Relaxed structures: Fm-3m Al(111) on P63/mmc Ti3Al(0001)

4 cells of Al(111) on 1 of Ti3Al(0001), with [01-1] along [11-20]; the film is strained by +2.1% and +2.1% in the plane and −1.5% along its normal. The learned potential PET-MAD placed the film on the substrate, for up to three pairs of terminations. DFT then relaxed up to 6 Å on each side of the interface, with the rest of the substrate held and the rest of the film rigid, and the same atoms of each slab alone.

The interface (Al29Ti15), relaxed in r2SCAN+rVV10:
44
Lattice="5.7405 0 0 -2.8702 4.9714 0 0 0 35.84" pbc="T T F"
Al -0.004 3.312 6.532
Ti 1.517 0.874 6.638
Ti 4.214 0.877 6.631
Ti 2.867 3.208 6.635
Ti 0.002 1.684 8.861
Al 2.871 1.658 8.917
Ti -1.413 4.133 8.862
Ti 1.416 4.131 8.86
Ti 1.465 0.846 11.202
Ti 4.276 0.846 11.202
Al 0 3.314 11.202
Ti 2.87 3.28 11.202
Ti -0.002 1.684 13.521
Al 2.868 1.658 13.494
Ti -1.413 4.13 13.521
Ti 1.411 4.132 13.521
Ti 1.456 0.842 15.799
Ti 4.273 0.847 15.802
Al -0.002 3.315 15.768
Ti 2.869 3.289 15.8
Al 2.864 0 18.05
Al 1.439 2.483 18.042
Al 4.301 2.491 18.05
Al 5.738 0.001 18.07
Al 1.434 0.83 20.334
Al 4.299 0.832 20.332
Al 0.003 3.311 20.299
Al 2.868 3.313 20.334
Al -0.001 1.657 22.626
Al 2.869 1.657 22.626
Al -1.436 4.142 22.626
Al 1.434 4.142 22.626
Al 1.434 2.485 24.889
Al 4.305 2.485 24.889
Al -0.001 4.971 24.889
Al 2.87 4.971 24.889
Al 1.437 0.828 27.148
Al 4.308 0.828 27.148
Al 0.002 3.314 27.148
Al 2.872 3.314 27.148
Al 0.004 1.651 29.438
Al 2.874 1.651 29.438
Al -1.431 4.137 29.438
Al 1.439 4.137 29.438

The strained slab of Fm-3m Al(111) alone (Al24), relaxed in r2SCAN+rVV10:
24
Lattice="5.7405 0 0 -2.8702 4.9714 0 0 0 25.6" pbc="T T F"
Al 1.432 2.48 7.119
Al 4.303 2.48 7.119
Al -0.003 4.966 7.119
Al 2.867 4.966 7.119
Al 1.436 0.829 9.409
Al 4.307 0.829 9.409
Al 0.001 3.314 9.409
Al 2.872 3.314 9.409
Al 0 1.659 11.668
Al 2.87 1.659 11.668
Al -1.435 4.145 11.668
Al 1.435 4.145 11.668
Al 0 0.002 13.931
Al 2.87 0.002 13.931
Al -1.435 2.488 13.931
Al 1.435 2.488 13.931
Al 1.438 0.831 16.191
Al 4.308 0.831 16.191
Al 0.003 3.317 16.191
Al 2.873 3.317 16.191
Al 0.005 1.654 18.481
Al 2.875 1.654 18.481
Al -1.43 4.139 18.481
Al 1.44 4.139 18.481
